Relaxed structures: P6/mmm VB2(10-12) on Fm-3m HfO2(110)

3 cells of VB2(10-12) on 3 of HfO2(110), with [10-1-1] along [1-1-2]; the film is strained by +3.1% and −2.6% in the plane and +0.0% along its normal. The learned potential PET-MAD placed the film on the substrate, for up to three pairs of terminations. DFT then relaxed up to 6 Å on each side of the interface, with the rest of the substrate held and the rest of the film rigid, and the same atoms of each slab alone.

The interface (48 B, 33 Hf, 66 O and 24 V atoms), relaxed in r2SCAN+rVV10:
171
Lattice="3.5624 5.0379 0 -7.1247 5.0379 0 0 0 43.2" pbc="T T F"
O -5.343 3.824 6.844
O -1.781 3.824 6.844
O 1.782 3.824 6.844
O -5.343 6.25 6.847
O -1.781 6.25 6.847
O 1.782 6.25 6.847
Hf -3.561 5.034 7.101
Hf 0.001 5.034 7.101
Hf -3.561 10.072 7.101
Hf -1.779 2.517 8.499
Hf -5.342 7.554 8.499
Hf -1.779 7.554 8.499
O 0.001 1.262 8.671
O -3.56 3.763 8.67
O 0.002 3.763 8.67
O -3.561 6.3 8.671
O 0.001 6.3 8.671
O -3.56 8.801 8.67
Hf -0.001 0 10.523
O -1.78 1.262 10.451
O -5.343 3.783 10.451
O -1.781 3.783 10.451
O 1.782 3.783 10.451
Hf -3.563 5.038 10.523
Hf -0.001 5.038 10.523
O -5.343 6.3 10.451
O -1.78 6.3 10.451
O 0 1.26 12.236
Hf -1.781 2.519 12.236
Hf 1.781 2.519 12.236
O -3.562 3.778 12.236
O 0 3.779 12.236
O -3.562 6.297 12.236
O 0 6.297 12.236
Hf -1.781 7.557 12.236
O -3.562 8.816 12.236
Hf 0 0 14.018
O -1.781 1.259 14.018
O -5.344 3.778 14.018
O -1.781 3.778 14.018
O 1.781 3.779 14.018
Hf -3.562 5.038 14.018
Hf 0 5.038 14.018
O -5.343 6.297 14.018
O -1.781 6.297 14.018
O 0 1.26 15.799
Hf -1.781 2.519 15.799
Hf 1.781 2.519 15.799
O -3.562 3.778 15.799
O 0 3.779 15.799
O -3.562 6.297 15.799
O 0 6.297 15.799
Hf -1.781 7.557 15.799
O -3.562 8.816 15.799
Hf 0 0 17.58
O -1.781 1.259 17.58
O -5.344 3.778 17.58
O -1.781 3.778 17.58
O 1.781 3.779 17.58
Hf -3.562 5.038 17.58
Hf 0 5.038 17.58
O -5.343 6.297 17.58
O -1.781 6.297 17.58
O 0 1.26 19.361
Hf -1.781 2.519 19.361
Hf 1.781 2.519 19.361
O -3.562 3.778 19.361
O 0 3.779 19.361
O -3.562 6.297 19.361
O 0 6.297 19.361
Hf -1.781 7.557 19.361
O -3.562 8.816 19.361
O 1.788 3.686 21.049
Hf -3.498 5.002 21.135
Hf 3.517 5.037 21.092
O -1.815 6.14 21.06
O 1.753 6.178 21.093
Hf 0.019 5.06 21.185
O -5.252 6.181 21.243
O -1.852 8.675 21.172
O -1.722 3.653 21.283
O -0.084 1.589 22.762
O -0.1 6.476 22.787
Hf -5.252 7.568 22.835
Hf -1.965 2.564 23.046
O -3.717 3.978 22.976
O -3.695 9.03 22.951
Hf -1.766 7.701 23.078
O 0.537 4.047 23.192
O -3.337 6.441 23.195
O -1.825 4.136 24.388
Hf 0.061 0.364 24.465
O -5.375 6.516 24.541
O 1.73 6.193 24.68
O -5.526 3.993 24.767
Hf -0.092 5.05 24.875
Hf -3.773 5.11 24.853
O -0.964 6.834 25.063
O 2.67 4.046 25.889
V 2.157 5.816 26.75
V -0.227 7.464 26.712
V -2.602 9.191 26.746
B -0.115 2.67 26.971
B -2.48 4.299 27.014
B -4.816 5.984 27.072
B 0.674 1.217 27.225
B -1.735 2.852 27.337
B -4.094 4.508 27.362
V 1.983 3.06 27.8
V -0.444 4.645 27.925
V -2.817 6.296 27.95
B 0.93 6.602 28.297
B -1.457 8.26 28.277
B 3.349 4.983 28.362
B 1.674 5.123 28.725
B -0.715 6.779 28.714
B -3.092 8.48 28.723
V -0.533 2.003 29.175
V -2.93 3.669 29.193
V -5.293 5.341 29.191
B 0.802 3.871 29.57
B -1.58 5.558 29.607
B -3.969 7.243 29.576
B 1.531 2.405 30.027
B -0.836 4.087 30.026
B -3.216 5.77 30.027
V 2.869 4.3 30.485
V 0.507 5.988 30.473
V -1.879 7.671 30.472
B 0.66 1.176 30.907
B -1.718 2.85 30.896
B -4.094 4.529 30.898
B -0.974 1.383 31.333
B -3.349 3.063 31.337
B -5.725 4.741 31.336
V 0.364 3.275 31.77
V -2.011 4.954 31.77
V -4.386 6.634 31.77
B 1.713 5.183 32.196
B -0.662 6.862 32.196
B -3.037 8.541 32.196
B 2.452 3.709 32.626
B 0.077 5.388 32.626
B -2.298 7.068 32.626
V 0.22 0.553 33.061
V -2.155 2.232 33.061
V -4.53 3.912 33.061
B 1.566 2.456 33.477
B -0.809 4.135 33.477
B -3.184 5.815 33.477
B -0.085 2.641 33.913
B -2.46 4.32 33.913
B -4.835 6 33.913
V 1.286 4.577 34.317
V -1.089 6.256 34.317
V -3.464 7.936 34.317
B -0.945 1.423 34.919
B -3.32 3.102 34.919
B -5.694 4.782 34.919
B 3.363 4.996 35.386
B 0.988 6.676 35.386
B -1.387 8.355 35.386
V 1.196 1.934 35.55
V -1.179 3.613 35.55
V -3.554 5.292 35.55
B 2.451 3.707 36.12
B 0.076 5.386 36.12
B -2.299 7.065 36.12
B 0.774 3.854 36.352
B -1.6 5.533 36.352
B -3.975 7.213 36.352

The strained slab of P6/mmm VB2(10-12) alone (48 B and 24 V atoms), relaxed in r2SCAN+rVV10:
72
Lattice="3.5624 5.0379 0 -7.1247 5.0379 0 0 0 23.04" pbc="T T F"
V 2.18 5.823 6.715
V -0.195 7.502 6.715
V -2.57 9.182 6.715
B -0.076 2.632 7.006
B -2.451 4.311 7.006
B -4.826 5.99 7.006
B 0.681 1.184 7.166
B -1.694 2.864 7.166
B -4.069 4.543 7.166
V 1.944 2.97 7.893
V -0.431 4.649 7.893
V -2.806 6.328 7.893
B 3.312 4.905 8.236
B 0.937 6.585 8.236
B -1.437 8.264 8.236
B 1.664 5.093 8.683
B -0.711 6.772 8.683
B -3.086 8.451 8.683
V -0.56 1.948 9.179
V -2.935 3.627 9.179
V -5.31 5.307 9.179
B 0.786 3.851 9.557
B -1.589 5.53 9.557
B -3.964 7.21 9.557
B 1.524 2.376 9.99
B -0.851 4.055 9.99
B -3.226 5.734 9.99
V 2.869 4.278 10.432
V 0.494 5.958 10.432
V -1.881 7.637 10.432
B 0.651 1.142 10.867
B -1.723 2.821 10.867
B -4.098 4.501 10.867
B -0.98 1.354 11.304
B -3.355 3.034 11.304
B -5.73 4.713 11.304
V 0.36 3.249 11.738
V -2.015 4.928 11.738
V -4.39 6.608 11.738
B 1.709 5.157 12.164
B -0.666 6.836 12.164
B -3.041 8.515 12.164
B 2.448 3.683 12.594
B 0.073 5.362 12.594
B -2.302 7.042 12.594
V 0.216 0.527 13.029
V -2.158 2.206 13.029
V -4.534 3.886 13.029
B 1.562 2.43 13.445
B -0.813 4.109 13.445
B -3.188 5.789 13.445
B -0.088 2.615 13.88
B -2.463 4.294 13.88
B -4.838 5.974 13.88
V 1.282 4.551 14.284
V -1.093 6.23 14.284
V -3.468 7.91 14.284
B -0.948 1.397 14.887
B -3.323 3.076 14.887
B -5.698 4.756 14.887
B 3.36 4.97 15.353
B 0.985 6.65 15.353
B -1.39 8.329 15.353
V 1.192 1.908 15.517
V -1.183 3.587 15.517
V -3.558 5.266 15.517
B 2.447 3.68 16.088
B 0.072 5.36 16.088
B -2.303 7.039 16.088
B 0.771 3.828 16.319
B -1.604 5.507 16.319
B -3.979 7.187 16.319

The interface (48 B, 33 Hf, 66 O and 24 V atoms), relaxed in r2SCAN+rVV10:
171
Lattice="3.5624 5.0379 0 -7.1247 5.0379 0 0 0 43.2" pbc="T T F"
O -5.343 3.824 6.933
O -1.781 3.824 6.933
O 1.782 3.824 6.933
O -5.343 6.25 6.936
O -1.781 6.25 6.936
O 1.782 6.25 6.936
Hf -3.561 5.034 7.191
Hf 0.001 5.034 7.191
Hf -3.561 10.072 7.191
Hf -1.779 2.517 8.588
Hf -5.342 7.554 8.588
Hf -1.779 7.554 8.588
O 0.001 1.262 8.761
O -3.56 3.763 8.76
O 0.002 3.763 8.76
O -3.561 6.3 8.761
O 0.001 6.3 8.761
O -3.56 8.801 8.76
O -1.78 1.262 10.541
O -5.343 3.783 10.54
O -1.781 3.783 10.54
O 1.782 3.783 10.54
O -5.343 6.3 10.541
O -1.78 6.3 10.541
Hf -0.001 0 10.612
Hf -3.563 5.038 10.612
Hf -0.001 5.038 10.612
O 0 1.26 12.326
Hf -1.781 2.519 12.326
Hf 1.781 2.519 12.326
O -3.562 3.778 12.326
O 0 3.779 12.326
O -3.562 6.297 12.326
O 0 6.297 12.326
Hf -1.781 7.557 12.326
O -3.562 8.816 12.326
Hf 0 0 14.107
O -1.781 1.259 14.107
O -5.344 3.778 14.107
O -1.781 3.778 14.107
O 1.781 3.779 14.107
Hf -3.562 5.038 14.107
Hf 0 5.038 14.107
O -5.343 6.297 14.107
O -1.781 6.297 14.107
O 0 1.26 15.889
Hf -1.781 2.519 15.889
Hf 1.781 2.519 15.889
O -3.562 3.778 15.889
O 0 3.779 15.889
O -3.562 6.297 15.889
O 0 6.297 15.889
Hf -1.781 7.557 15.889
O -3.562 8.816 15.889
Hf 0 0 17.67
O -1.781 1.259 17.67
O -5.344 3.778 17.67
O -1.781 3.778 17.67
O 1.781 3.779 17.67
Hf -3.562 5.038 17.67
Hf 0 5.038 17.67
O -5.343 6.297 17.67
O -1.781 6.297 17.67
O 0 1.26 19.451
Hf -1.781 2.519 19.451
Hf 1.781 2.519 19.451
O -3.562 3.778 19.451
O 0 3.779 19.451
O -3.562 6.297 19.451
O 0 6.297 19.451
Hf -1.781 7.557 19.451
O -3.562 8.816 19.451
O -1.747 3.641 21.231
O 1.798 3.671 21.172
Hf -3.506 5.013 21.216
Hf -0.029 5.044 21.193
O -5.302 6.17 21.198
O -1.785 6.161 21.197
Hf 3.53 5.046 21.319
O 1.739 6.169 21.268
O -1.845 8.701 21.394
O 0.058 1.457 22.858
Hf 1.75 2.522 22.868
O 0.1 3.987 23.026
O -3.583 6.493 22.95
O -0.064 6.536 23.015
Hf -1.716 2.481 23.091
O -3.357 3.958 23.108
Hf -1.801 7.607 23.184
O -3.963 9.051 23.266
O 1.821 6.069 24.549
O -5.459 3.983 24.61
Hf -3.754 5.207 24.644
Hf -0.006 5.162 24.687
O -1.841 6.121 24.799
O -5.215 6.682 24.934
O -1.308 3.453 24.963
Hf 3.256 4.784 25.251
O 1.433 3.941 25.556
B -5.854 6.549 26.268
B -1.193 3.285 26.368
B -0.325 1.775 26.886
B -3.54 4.975 26.891
B -2.845 3.5 27.027
B -5.191 5.156 27.056
V 0.882 3.602 27.407
V -1.547 5.31 27.511
V -3.888 6.952 27.577
B -0.151 7.223 27.687
B -2.536 8.9 27.73
B 2.287 5.609 27.756
B 0.608 5.759 28.12
B -1.779 7.438 28.181
B -4.149 9.137 28.162
V -1.603 2.622 28.625
V -4.042 4.268 28.766
V -6.379 5.997 28.759
B -0.267 4.529 29.079
B -5.033 7.898 29.114
B -2.646 6.219 29.153
B 0.454 3.054 29.569
B -1.913 4.716 29.565
B -4.296 6.413 29.598
V 1.796 4.941 29.996
V -0.561 6.628 29.994
V -2.945 8.32 30.008
B -0.425 1.81 30.423
B -2.79 3.47 30.422
B -5.176 5.165 30.453
B -2.059 1.999 30.85
B -4.432 3.68 30.884
B -6.815 5.369 30.867
V -0.715 3.903 31.285
V -3.091 5.571 31.292
V -5.473 7.271 31.291
B 0.627 5.805 31.731
B -1.748 7.484 31.731
B -4.123 9.163 31.731
B 1.373 4.34 32.162
B -1.002 6.02 32.162
B -3.377 7.699 32.162
V -0.85 1.197 32.601
V -3.225 2.876 32.601
V -5.6 4.556 32.601
B 0.498 3.104 33.029
B -1.877 4.784 33.029
B -4.251 6.463 33.029
B -1.139 3.308 33.46
B -3.514 4.987 33.46
B -5.889 6.666 33.46
V 0.196 5.194 33.844
V -2.179 6.874 33.844
V -4.553 8.553 33.844
B -2.013 2.073 34.356
B -4.388 3.752 34.356
B -6.763 5.431 34.356
B 2.275 5.617 34.782
B -0.1 7.296 34.782
B -2.475 8.975 34.782
V 0.089 2.526 35.123
V -2.286 4.205 35.123
V -4.661 5.884 35.123
B 1.361 4.324 35.823
B -1.014 6.003 35.823
B -3.389 7.683 35.823
B -0.266 4.542 36.022
B -2.641 6.222 36.022
B -5.016 7.901 36.022
V 1.048 6.4 36.312
V -1.326 8.079 36.312
V -3.701 9.759 36.312

The strained slab of P6/mmm VB2(10-12) alone (48 B and 24 V atoms), relaxed in r2SCAN+rVV10:
72
Lattice="3.5624 5.0379 0 -7.1247 5.0379 0 0 0 23.04" pbc="T T F"
B -1.037 3.453 6.719
B -3.412 5.133 6.719
B -5.787 6.812 6.719
B -0.318 1.953 6.966
B -2.692 3.632 6.966
B -5.067 5.311 6.966
V 0.929 3.716 7.504
V -1.446 5.395 7.504
V -3.821 7.074 7.504
B 2.333 5.701 7.726
B -0.042 7.381 7.726
B -2.417 9.06 7.726
B 0.695 5.904 8.162
B -1.68 7.583 8.162
B -4.055 9.262 8.162
V -1.548 2.731 8.735
V -3.923 4.411 8.735
V -6.298 6.09 8.735
B -0.173 4.676 9.136
B -2.548 6.355 9.136
B -4.923 8.034 9.136
B 0.549 3.178 9.575
B -1.826 4.857 9.575
B -4.201 6.536 9.575
V 1.898 5.085 10.009
V -0.477 6.765 10.009
V -2.852 8.444 10.009
B -0.33 1.935 10.441
B -2.705 3.615 10.441
B -5.08 5.294 10.441
B -1.969 2.136 10.874
B -4.344 3.816 10.874
B -6.719 5.495 10.874
V -0.626 4.035 11.296
V -3.001 5.715 11.296
V -5.376 7.394 11.296
B 0.718 5.936 11.738
B -1.657 7.616 11.738
B -4.032 9.295 11.738
B 1.464 4.472 12.169
B -0.911 6.152 12.169
B -3.286 7.831 12.169
V -0.759 1.329 12.608
V -3.134 3.008 12.608
V -5.509 4.688 12.608
B 0.589 3.236 13.036
B -1.785 4.915 13.036
B -4.16 6.595 13.036
B -1.048 3.439 13.466
B -3.423 5.119 13.466
B -5.798 6.798 13.466
V 0.287 5.326 13.85
V -2.087 7.005 13.85
V -4.462 8.685 13.85
B -1.922 2.204 14.363
B -4.297 3.884 14.363
B -6.672 5.563 14.363
B 2.366 5.748 14.789
B -0.009 7.428 14.789
B -2.384 9.107 14.789
V 0.18 2.657 15.13
V -2.195 4.337 15.13
V -4.57 6.016 15.13
B 1.452 4.456 15.83
B -0.923 6.135 15.83
B -3.298 7.814 15.83
B -0.175 4.674 16.029
B -2.55 6.353 16.029
B -4.925 8.033 16.029
V 1.14 6.532 16.319
V -1.235 8.211 16.319
V -3.61 9.89 16.319
